Relaxed surfaces of TaNaAg2Se4 (I-42m)

Miller indices refer to the conventional cell with roughly a = 6.5 Å, c = 9.2 Å. A slab's termination, or an adsorbate's site, needn't be the most stable one. Unless it was free, the lattice is the bulk crystal's, which may come from another functional.

A (001) slab (6 Ag, 3 Na, 12 Se and 3 Ta atoms), relaxed in r2SCAN+rVV10:
24
Lattice="6.3034 0 0 0 6.3034 0 0 0 27.7846" pbc="T T F"
Se 4.917 1.386 7.435
Se 1.386 4.917 7.435
Ta 0 0 8.872
Ag 3.152 0 8.919
Ag 0 3.152 8.919
Na 3.152 3.152 9.046
Se 1.35 1.35 10.374
Se 4.954 4.954 10.374
Se 4.52 1.783 12.426
Se 1.783 4.52 12.426
Na 0 0 13.892
Ag 3.152 0 13.892
Ag 0 3.152 13.892
Ta 3.152 3.152 13.892
Se 1.783 1.783 15.358
Se 4.52 4.52 15.358
Se 4.954 1.35 17.41
Se 1.35 4.954 17.41
Na 3.152 3.152 18.739
Ta 0 0 18.912
Ag 3.152 0 18.866
Ag 0 3.152 18.866
Se 1.386 1.386 20.349
Se 4.917 4.917 20.349

A (001) slab (10 Ag, 5 Na, 20 Se and 5 Ta atoms), relaxed in r2SCAN+rVV10 with the first 12 atoms held:
40
Lattice="6.3034 0 0 0 6.3034 0 0 0 37.7387" pbc="T T F"
Se 1.783 1.783 15.358
Se 4.521 4.521 15.358
Se 4.934 1.369 17.404
Se 1.369 4.934 17.404
Ta 0 0 18.869
Ag 3.152 0 18.869
Ag 0 3.152 18.869
Na 3.152 3.152 18.869
Se 1.369 1.369 20.335
Se 4.934 4.934 20.335
Se 4.521 1.783 22.381
Se 1.783 4.521 22.381
Se 4.917 1.386 7.435
Se 1.386 4.917 7.435
Ta 0 0 8.872
Ag 3.152 0 8.919
Ag 0 3.152 8.919
Na 3.152 3.152 9.046
Se 1.35 1.35 10.374
Se 4.954 4.954 10.374
Se 4.52 1.783 12.426
Se 1.783 4.52 12.426
Na 0 0 13.892
Ag 3.152 0 13.892
Ag 0 3.152 13.892
Ta 3.152 3.152 13.892
Na 0 0 23.846
Ag 3.152 0 23.846
Ag 0 3.152 23.846
Ta 3.152 3.152 23.846
Se 1.783 1.783 25.313
Se 4.52 4.52 25.313
Se 4.954 1.35 27.365
Se 1.35 4.954 27.365
Na 3.152 3.152 28.693
Ag 3.152 0 28.82
Ag 0 3.152 28.82
Ta 0 0 28.867
Se 1.386 1.386 30.303
Se 4.917 4.917 30.303
